Relaxed surfaces of SSc5Sb4 (I4/m)

Miller indices refer to the conventional cell with roughly a = 9.1 Å, c = 5.7 Å. A slab's termination, or an adsorbate's site, needn't be the most stable one. Unless it was free, the lattice is the bulk crystal's, which may come from another functional.

A (130) slab (4 S, 16 Sb and 20 Sc atoms), relaxed in r2SCAN:
40
Lattice="5.7902 0 0 2.8951 14.3624 0 0 0 23.8034" pbc="T T F"
Sb 5.79 14.324 7.296
Sb 5.79 2.803 7.384
Sb 2.895 5.784 7.382
Sb 5.79 8.675 7.396
Sc 5.79 5.725 7.689
S 2.895 11.479 7.749
Sc 2.895 14.21 7.722
Sc 2.895 8.765 7.765
Sc 5.79 11.488 7.825
Sc 2.895 2.891 7.858
Sc 2.895 0.153 10.325
Sc 5.79 2.87 10.344
S 2.895 2.866 10.445
Sc 2.895 5.606 10.373
Sc 2.895 11.449 10.365
Sb 0 0.002 10.513
Sb 5.79 5.751 10.515
Sb 2.895 8.553 10.562
Sc 5.79 8.651 10.563
Sb 5.79 11.549 10.594
Sc 2.895 2.839 13.241
Sb 5.79 2.937 13.241
Sb 5.79 14.303 13.21
Sb 2.895 5.739 13.289
Sb 2.895 11.488 13.291
Sc 5.79 0.041 13.438
Sc 5.79 5.884 13.431
S 5.79 8.624 13.359
Sc 2.895 8.62 13.459
Sc 5.79 11.337 13.479
Sc 5.79 8.599 15.946
Sc 2.895 0.002 15.979
Sc 5.79 2.724 16.038
S 5.79 0.011 16.055
Sc 2.895 5.765 16.114
Sc 2.895 11.642 16.082
Sb 2.895 2.815 16.407
Sb 5.79 5.706 16.421
Sb 2.895 8.687 16.419
Sb 5.79 11.529 16.507

A (001) slab (4 S, 16 Sb and 20 Sc atoms), relaxed in r2SCAN:
40
Lattice="9.0836 0 0 0 9.0836 0 0 0 23.5853" pbc="T T F"
Sb 5.431 1.798 7.236
Sb 1.798 3.653 7.236
Sb 7.286 5.431 7.236
Sb 3.653 7.286 7.236
Sc 2.606 0.888 7.645
Sc 8.196 2.606 7.645
Sc 0.888 6.478 7.645
Sc 6.478 8.196 7.645
S 0 0 7.672
Sc 4.542 4.542 7.712
Sc 5.442 1.944 10.243
Sc 1.944 3.642 10.243
Sc 7.14 5.442 10.243
Sc 3.642 7.14 10.243
S 4.542 4.542 10.318
Sc 0 0 10.37
Sb 2.753 0.865 10.439
Sb 8.218 2.753 10.439
Sb 0.865 6.331 10.439
Sb 6.331 8.218 10.439
Sb 5.407 1.789 13.147
Sb 1.789 3.677 13.147
Sb 7.294 5.407 13.147
Sb 3.677 7.294 13.147
Sc 4.542 4.542 13.216
S 0 0 13.267
Sc 2.598 0.9 13.342
Sc 8.184 2.598 13.342
Sc 0.9 6.486 13.342
Sc 6.486 8.184 13.342
Sc 0 0 15.873
Sc 5.43 1.936 15.941
Sc 1.936 3.654 15.941
S 4.542 4.542 15.913
Sc 7.147 5.43 15.941
Sc 3.654 7.147 15.941
Sb 2.744 0.889 16.349
Sb 8.195 2.744 16.349
Sb 0.889 6.339 16.349
Sb 6.339 8.195 16.349
